Relaxed structures from a DFT study of Cp adsorbed on Si-terminated C49-TiSi2(021) (axes a < c < b)

They can include metastable forms and reference structures, such as a clean host or a free molecule. Learned potentials proposed many of the starting structures, and made any amorphous part.

A slab (C5H5Si60Ti30), relaxed in rev-vdW-DF2 with the first 50 atoms held:
100
Lattice="11.7086 0 0 -1.6479 11.592 0 0 0 25" pbc="T T F"
Si 1.822 2.099 6
Si 10.859 4.418 6
Si 8.188 6.736 6
Si 5.517 9.055 6
Si 2.845 11.373 6
Si 8.806 2.053 6.371
Si 6.135 4.371 6.371
Si 3.464 6.689 6.371
Si 0.793 9.008 6.371
Si 9.83 11.326 6.371
Ti 7.108 0.096 7.026
Ti 4.437 2.414 7.026
Ti 1.766 4.732 7.026
Ti -0.906 7.051 7.026
Ti 8.132 9.369 7.026
Ti 11.299 2.226 7.299
Ti 8.627 4.544 7.299
Ti 5.956 6.863 7.299
Ti 3.285 9.181 7.299
Ti 0.614 11.499 7.299
Si 9.6 0.269 7.954
Si 6.929 2.587 7.954
Si 4.258 4.906 7.954
Si 1.586 7.224 7.954
Si -1.085 9.543 7.954
Si 4.876 0.222 8.325
Si 2.205 2.541 8.325
Si -0.466 4.859 8.325
Si 8.571 7.177 8.325
Si 5.9 9.496 8.325
Si 0.732 0.844 9.162
Si 9.77 3.162 9.162
Si 7.098 5.481 9.162
Si 4.427 7.799 9.162
Si 1.756 10.117 9.162
Si 7.717 0.797 9.533
Si 5.045 3.115 9.533
Si 2.374 5.434 9.533
Si -0.297 7.752 9.533
Si 8.74 10.07 9.533
Ti 3.347 1.158 10.188
Ti 0.676 3.477 10.188
Ti 9.713 5.795 10.188
Ti 7.042 8.114 10.188
Ti 4.371 10.432 10.188
Ti 10.209 0.97 10.46
Ti 7.538 3.289 10.46
Ti 4.866 5.607 10.46
Ti 2.195 7.926 10.46
Ti -0.476 10.244 10.46
Si 5.848 1.334 11.125
Si 3.172 3.658 11.14
Si 0.504 5.973 11.139
Si 9.535 8.296 11.125
Si 6.866 10.61 11.136
Si 1.115 1.293 11.49
Si 10.16 3.605 11.49
Si 7.516 5.959 11.507
Si 4.848 8.284 11.507
Si 2.17 10.599 11.507
Si 8.698 1.932 12.324
Si 6.044 4.268 12.32
Si 3.38 6.593 12.303
Si 0.704 8.903 12.32
Si 9.726 11.202 12.324
Si 3.982 1.825 12.787
Si 1.268 4.16 12.844
Si 10.284 6.518 12.786
Si 7.623 8.782 12.812
Si 4.95 11.102 12.812
Ti 11.236 2.153 13.345
Ti 8.587 4.497 13.336
Ti 5.922 6.817 13.324
Ti 3.245 9.142 13.323
Ti 0.573 11.453 13.336
Ti 6.452 2.054 13.6
Ti 3.806 4.397 13.583
Ti 1.146 6.706 13.583
Ti 10.162 8.995 13.6
Ti 7.487 11.325 13.618
Si 2.094 2.361 14.269
Si -0.629 4.725 14.27
Si 4.789 0.133 14.364
Si 8.496 7.078 14.363
Si 5.818 9.401 14.357
Si 8.851 2.17 14.635
Si 6.229 4.476 14.634
Si 3.579 6.823 14.604
Si 0.883 9.115 14.634
Si 9.941 11.387 14.635
H 11.27 2.189 16.128
C 0.272 3.011 16.063
C 1.716 2.855 16.235
C -0.087 4.416 16.237
H 2.083 1.944 16.726
C 2.177 4.174 16.717
H 10.667 4.65 16.728
C 1.152 5.061 16.719
H 3.213 4.391 16.981
H 1.218 6.117 16.983

A slab (C5H5Si60Ti30), relaxed in rev-vdW-DF2 with the first 50 atoms held:
100
Lattice="11.7086 0 0 -1.6479 11.592 0 0 0 25" pbc="T T F"
Si 1.822 2.099 6
Si 10.859 4.418 6
Si 8.188 6.736 6
Si 5.517 9.055 6
Si 2.845 11.373 6
Si 8.806 2.053 6.371
Si 6.135 4.371 6.371
Si 3.464 6.689 6.371
Si 0.793 9.008 6.371
Si 9.83 11.326 6.371
Ti 7.108 0.096 7.026
Ti 4.437 2.414 7.026
Ti 1.766 4.732 7.026
Ti -0.906 7.051 7.026
Ti 8.132 9.369 7.026
Ti 11.299 2.226 7.299
Ti 8.627 4.544 7.299
Ti 5.956 6.863 7.299
Ti 3.285 9.181 7.299
Ti 0.614 11.499 7.299
Si 9.6 0.269 7.954
Si 6.929 2.587 7.954
Si 4.258 4.906 7.954
Si 1.586 7.224 7.954
Si -1.085 9.543 7.954
Si 4.876 0.222 8.325
Si 2.205 2.541 8.325
Si -0.466 4.859 8.325
Si 8.571 7.177 8.325
Si 5.9 9.496 8.325
Si 0.732 0.844 9.162
Si 9.77 3.162 9.162
Si 7.098 5.481 9.162
Si 4.427 7.799 9.162
Si 1.756 10.117 9.162
Si 7.717 0.797 9.533
Si 5.045 3.115 9.533
Si 2.374 5.434 9.533
Si -0.297 7.752 9.533
Si 8.74 10.07 9.533
Ti 3.347 1.158 10.188
Ti 0.676 3.477 10.188
Ti 9.713 5.795 10.188
Ti 7.042 8.114 10.188
Ti 4.371 10.432 10.188
Ti 10.209 0.97 10.46
Ti 7.538 3.289 10.46
Ti 4.866 5.607 10.46
Ti 2.195 7.926 10.46
Ti -0.476 10.244 10.46
Si 5.846 1.335 11.129
Si 3.172 3.659 11.137
Si 9.541 8.291 11.136
Si 6.866 10.609 11.131
Si 0.51 5.98 11.181
Si 1.147 1.317 11.497
Si 10.151 3.601 11.481
Si 7.505 5.958 11.498
Si 4.833 8.271 11.506
Si 2.17 10.588 11.504
Si 8.698 1.926 12.325
Si 6.03 4.257 12.314
Si 3.349 6.572 12.316
Si 0.698 8.892 12.329
Si 9.733 11.205 12.313
Si 3.943 1.819 12.786
Si 7.613 8.784 12.801
Si 4.948 11.097 12.799
Si 1.265 4.141 12.917
Si 10.287 6.473 12.872
Ti 11.248 2.123 13.292
Ti 8.542 4.485 13.293
Ti 5.912 6.805 13.313
Ti 3.242 9.127 13.33
Ti 0.564 11.462 13.307
Ti 6.466 2.042 13.608
Ti 3.801 4.361 13.611
Ti 10.15 9.013 13.606
Ti 7.478 11.319 13.607
Ti 1.13 6.719 13.727
Si 10.998 4.573 14.27
Si 4.799 0.124 14.362
Si 2.179 2.384 14.36
Si 8.436 7.101 14.366
Si 5.81 9.407 14.364
Si 8.917 2.168 14.637
Si 6.228 4.462 14.628
Si 3.606 6.794 14.61
Si 0.888 9.206 14.625
Si 9.906 11.428 14.628
H -0.653 7.176 16.075
C -0.545 4.911 16.199
C -0.024 6.302 16.218
H 10.145 4.754 16.584
C 1.265 6.273 16.723
C 0.534 4.105 16.794
H 0.481 3.027 16.94
H 1.879 7.149 16.924
C 1.602 4.915 17.07
H 2.565 4.591 17.461

A slab (C5H5Si60Ti30), relaxed in rev-vdW-DF2 with the first 50 atoms held:
100
Lattice="11.7086 0 0 -1.6479 11.592 0 0 0 25" pbc="T T F"
Si 1.822 2.099 6
Si 10.859 4.418 6
Si 8.188 6.736 6
Si 5.517 9.055 6
Si 2.845 11.373 6
Si 8.806 2.053 6.371
Si 6.135 4.371 6.371
Si 3.464 6.689 6.371
Si 0.793 9.008 6.371
Si 9.83 11.326 6.371
Ti 7.108 0.096 7.026
Ti 4.437 2.414 7.026
Ti 1.766 4.732 7.026
Ti -0.906 7.051 7.026
Ti 8.132 9.369 7.026
Ti 11.299 2.226 7.299
Ti 8.627 4.544 7.299
Ti 5.956 6.863 7.299
Ti 3.285 9.181 7.299
Ti 0.614 11.499 7.299
Si 9.6 0.269 7.954
Si 6.929 2.587 7.954
Si 4.258 4.906 7.954
Si 1.586 7.224 7.954
Si -1.085 9.543 7.954
Si 4.876 0.222 8.325
Si 2.205 2.541 8.325
Si -0.466 4.859 8.325
Si 8.571 7.177 8.325
Si 5.9 9.496 8.325
Si 0.732 0.844 9.162
Si 9.77 3.162 9.162
Si 7.098 5.481 9.162
Si 4.427 7.799 9.162
Si 1.756 10.117 9.162
Si 7.717 0.797 9.533
Si 5.045 3.115 9.533
Si 2.374 5.434 9.533
Si -0.297 7.752 9.533
Si 8.74 10.07 9.533
Ti 3.347 1.158 10.188
Ti 0.676 3.477 10.188
Ti 9.713 5.795 10.188
Ti 7.042 8.114 10.188
Ti 4.371 10.432 10.188
Ti 10.209 0.97 10.46
Ti 7.538 3.289 10.46
Ti 4.866 5.607 10.46
Ti 2.195 7.926 10.46
Ti -0.476 10.244 10.46
Si 5.84 1.343 11.124
Si 3.179 3.652 11.125
Si 0.508 5.974 11.125
Si 9.537 8.291 11.145
Si 6.867 10.614 11.127
Si 1.151 1.324 11.514
Si 10.184 3.638 11.512
Si 7.486 5.927 11.491
Si 4.841 8.274 11.512
Si 2.172 10.601 11.514
Si 8.714 1.944 12.325
Si 6.029 4.251 12.318
Si 3.369 6.582 12.326
Si 0.709 8.904 12.32
Si 9.738 11.227 12.32
Si 3.926 1.825 12.803
Si 1.28 4.135 12.773
Si 4.937 11.125 12.77
Si 10.32 6.449 12.85
Si 7.608 8.804 12.862
Ti 11.252 2.175 13.339
Ti 8.572 4.475 13.332
Ti 5.897 6.799 13.337
Ti 3.242 9.129 13.338
Ti 0.57 11.45 13.342
Ti 6.455 2.05 13.603
Ti 3.789 4.362 13.605
Ti 1.123 6.679 13.607
Ti 10.178 9.026 13.561
Ti 7.476 11.326 13.609
Si -0.471 4.705 14.338
Si 8.417 6.982 14.258
Si 5.742 9.466 14.332
Si 4.792 0.133 14.359
Si 2.128 2.443 14.358
Si 8.882 2.148 14.643
Si 6.215 4.468 14.636
Si 3.548 6.779 14.643
Si 0.877 9.102 14.637
Si 9.909 11.419 14.636
C 8.752 7.244 16.224
H 9.585 7.947 16.357
H 9.834 5.28 16.599
H 6.981 8.626 16.566
C 8.914 5.853 16.687
C 7.398 7.627 16.67
C 7.728 5.436 17.25
C 6.794 6.529 17.238
H 5.776 6.492 17.622
H 7.533 4.444 17.656

A slab (C5H5Si60Ti30), relaxed in rev-vdW-DF2 with the first 50 atoms held:
100
Lattice="11.7086 0 0 -1.6479 11.592 0 0 0 25" pbc="T T F"
Si 1.822 2.099 6
Si 10.859 4.418 6
Si 8.188 6.736 6
Si 5.517 9.055 6
Si 2.845 11.373 6
Si 8.806 2.053 6.371
Si 6.135 4.371 6.371
Si 3.464 6.689 6.371
Si 0.793 9.008 6.371
Si 9.83 11.326 6.371
Ti 7.108 0.096 7.026
Ti 4.437 2.414 7.026
Ti 1.766 4.732 7.026
Ti -0.906 7.051 7.026
Ti 8.132 9.369 7.026
Ti 11.299 2.226 7.299
Ti 8.627 4.544 7.299
Ti 5.956 6.863 7.299
Ti 3.285 9.181 7.299
Ti 0.614 11.499 7.299
Si 9.6 0.269 7.954
Si 6.929 2.587 7.954
Si 4.258 4.906 7.954
Si 1.586 7.224 7.954
Si -1.085 9.543 7.954
Si 4.876 0.222 8.325
Si 2.205 2.541 8.325
Si -0.466 4.859 8.325
Si 8.571 7.177 8.325
Si 5.9 9.496 8.325
Si 0.732 0.844 9.162
Si 9.77 3.162 9.162
Si 7.098 5.481 9.162
Si 4.427 7.799 9.162
Si 1.756 10.117 9.162
Si 7.717 0.797 9.533
Si 5.045 3.115 9.533
Si 2.374 5.434 9.533
Si -0.297 7.752 9.533
Si 8.74 10.07 9.533
Ti 3.347 1.158 10.188
Ti 0.676 3.477 10.188
Ti 9.713 5.795 10.188
Ti 7.042 8.114 10.188
Ti 4.371 10.432 10.188
Ti 10.209 0.97 10.46
Ti 7.538 3.289 10.46
Ti 4.866 5.607 10.46
Ti 2.195 7.926 10.46
Ti -0.476 10.244 10.46
Si 5.857 1.355 11.119
Si 3.171 3.656 11.132
Si 0.497 5.968 11.143
Si 9.539 8.29 11.132
Si 6.883 10.627 11.119
Si 1.142 1.294 11.495
Si 10.16 3.612 11.495
Si 7.487 5.95 11.495
Si 4.815 8.222 11.482
Si 2.12 10.561 11.482
Si 6.039 4.218 12.321
Si 3.356 6.544 12.323
Si 0.664 8.88 12.323
Si 9.692 11.21 12.321
Si 8.78 2.022 12.548
Si 4.92 11.065 12.645
Si 3.94 1.835 12.794
Si 1.272 4.134 12.808
Si 10.28 6.478 12.808
Si 7.628 8.796 12.794
Ti 11.344 2.156 13.325
Ti 8.552 4.579 13.325
Ti 3.208 9.092 13.285
Ti 5.915 6.79 13.352
Ti 0.547 11.449 13.352
Ti 6.502 1.89 13.635
Ti 3.807 4.353 13.619
Ti 1.118 6.684 13.613
Ti 10.14 9.019 13.619
Ti 7.322 11.34 13.635
Si 5.694 9.316 14.187
Si 3.08 11.585 14.187
Si 2.161 2.42 14.355
Si -0.512 4.806 14.419
Si 8.457 7.117 14.355
Si 6.247 4.371 14.626
Si 3.54 6.769 14.64
Si 0.861 9.094 14.64
Si 9.815 11.437 14.626
Si 9.687 3.067 15.077
C 7.47 0.511 15.313
C 5.964 0.638 15.678
C 6.157 10.63 15.679
H 8.066 1.197 15.948
H 5.668 1.64 16.037
H 7.19 10.476 16.04
C 5.113 10.26 16.686
C 4.095 11.146 16.686
H 5.16 9.342 17.273
H 3.179 11.066 17.273

A slab (C5H5Si60Ti30), relaxed in rev-vdW-DF2 with the first 50 atoms held:
100
Lattice="11.7086 0 0 -1.6479 11.592 0 0 0 25" pbc="T T F"
Si 1.822 2.099 6
Si 10.859 4.418 6
Si 8.188 6.736 6
Si 5.517 9.055 6
Si 2.845 11.373 6
Si 8.806 2.053 6.371
Si 6.135 4.371 6.371
Si 3.464 6.689 6.371
Si 0.793 9.008 6.371
Si 9.83 11.326 6.371
Ti 7.108 0.096 7.026
Ti 4.437 2.414 7.026
Ti 1.766 4.732 7.026
Ti -0.906 7.051 7.026
Ti 8.132 9.369 7.026
Ti 11.299 2.226 7.299
Ti 8.627 4.544 7.299
Ti 5.956 6.863 7.299
Ti 3.285 9.181 7.299
Ti 0.614 11.499 7.299
Si 9.6 0.269 7.954
Si 6.929 2.587 7.954
Si 4.258 4.906 7.954
Si 1.586 7.224 7.954
Si -1.085 9.543 7.954
Si 4.876 0.222 8.325
Si 2.205 2.541 8.325
Si -0.466 4.859 8.325
Si 8.571 7.177 8.325
Si 5.9 9.496 8.325
Si 0.732 0.844 9.162
Si 9.77 3.162 9.162
Si 7.098 5.481 9.162
Si 4.427 7.799 9.162
Si 1.756 10.117 9.162
Si 7.717 0.797 9.533
Si 5.045 3.115 9.533
Si 2.374 5.434 9.533
Si -0.297 7.752 9.533
Si 8.74 10.07 9.533
Ti 3.347 1.158 10.188
Ti 0.676 3.477 10.188
Ti 9.713 5.795 10.188
Ti 7.042 8.114 10.188
Ti 4.371 10.432 10.188
Ti 10.209 0.97 10.46
Ti 7.538 3.289 10.46
Ti 4.866 5.607 10.46
Ti 2.195 7.926 10.46
Ti -0.476 10.244 10.46
Si 5.849 1.338 11.126
Si 3.171 3.654 11.145
Si 0.501 5.978 11.126
Si 9.534 8.299 11.124
Si 6.874 10.607 11.124
Si 1.12 1.29 11.491
Si 10.183 3.638 11.512
Si 7.515 5.964 11.514
Si 4.846 8.279 11.514
Si 2.169 10.594 11.512
Si 8.712 1.945 12.326
Si 6.051 4.266 12.32
Si 3.372 6.591 12.32
Si 0.7 8.9 12.326
Si 9.724 11.206 12.318
Si 10.278 6.489 12.769
Si 7.62 8.78 12.802
Si 4.976 11.09 12.771
Si 3.953 1.813 12.854
Si 1.24 4.169 12.858
Ti 11.24 2.162 13.337
Ti 8.584 4.492 13.338
Ti 5.913 6.813 13.343
Ti 3.238 9.131 13.339
Ti 0.558 11.431 13.335
Ti 6.466 2.042 13.608
Ti 3.811 4.389 13.562
Ti 1.11 6.689 13.608
Ti 10.15 9.004 13.603
Ti 7.484 11.317 13.604
Si 4.873 0.065 14.335
Si 2.046 2.351 14.258
Si -0.625 4.832 14.331
Si 8.486 7.088 14.358
Si 5.822 9.399 14.358
Si 8.89 2.142 14.643
Si 6.218 4.464 14.637
Si 3.543 6.784 14.637
Si 0.869 9.103 14.643
Si 9.91 11.421 14.635
C 2.347 2.652 16.224
H 3.115 3.425 16.363
H 3.59 0.784 16.591
H 0.468 3.881 16.575
C 2.624 1.276 16.679
C 0.966 2.919 16.67
C 1.476 0.759 17.239
C 0.455 1.771 17.234
H 11.153 1.65 17.621
H -0.287 11.344 17.637
